Tetragonal LaIr2SnSi from first principles

LaIr2SnSi was derived from LaIr2GeSi (I4mm; itself a constructed crystal) by replacing Ge by Sn.

Structure relaxed by r2SCAN in our DFT code. Relaxed separately: the hybrid HSE06 (our DFT code), PBEsol (our DFT code) and the machine-learned potential PET-OMat-S.

Computing times, on virtual CPUs of a shared AMD EPYC server
Method | k-points | One run
r2SCAN (our DFT code) | 9×9×9 | 69 s on 1 CPU
r2SCAN (VASP) | 9×9×9 | not given
PBEsol (our DFT code) | 9×9×9 | 34 s on 1 CPU
LAK (VASP) | 9×9×9 | not given
rMS-RPBEl (VASP) | 9×9×9 | not given
HSE06 (our DFT code) | 7×7×7 | 52 s on 4 CPUs
PET-OMat-S | n/a | under 1 s on 1 CPU
One run is the wall time to compute the 5-atom cell from scratch, at fixed geometry with those k-points, plus any analysis of its bands, orbitals and charges, which differs between methods.

HSE06 tends to make a metal's bands too wide and its moments too large, so a GGA is often nearer to measurement. The density of states is a broadened average over interpolated bands, and can be 20% or more from the value at the Fermi level itself.

data_LaIr2SnSi
_symmetry_space_group_name_H-M 'I4mm'
_symmetry_Int_Tables_number 107
_cell_length_a 4.239
_cell_length_b 4.239
_cell_length_c 11.018
_cell_angle_alpha 90
_cell_angle_beta 90
_cell_angle_gamma 90
loop_
_atom_site_label
_atom_site_fract_x
_atom_site_fract_y
_atom_site_fract_z
Si1 0 0 0.3644
Sn1 0 0 0.6218
La1 0 0 0.9908
Ir1 0 0.5 0.2678

Property | r2SCAN | HSE06 | PBEsol | PET-OMat-S
Formation energy (eV/atom) | −0.876 | −0.962 | −0.812 | −0.800
Volume per atom (Å³) | 19.80 | 19.56 | 19.34 | 20.05
Bulk modulus (GPa) | n/a | n/a | 138 | 120
Density of states at E_F (states/eV per atom) | 0.32 | 0.27 | 0.37 | n/a
Shear modulus (GPa) | n/a | n/a | 81 | 71
Debye temperature from elasticity (K) | n/a | n/a | 328 | 307
Highest phonon at Γ (cm⁻¹) | n/a | 371 | 372 | 356

It has no band gap in r2SCAN, and the states at the Fermi level are mainly La d and Ir d. It has none in HSE06 either.

At 0 K, PBEsol finds no imaginary vibration at the zone centre.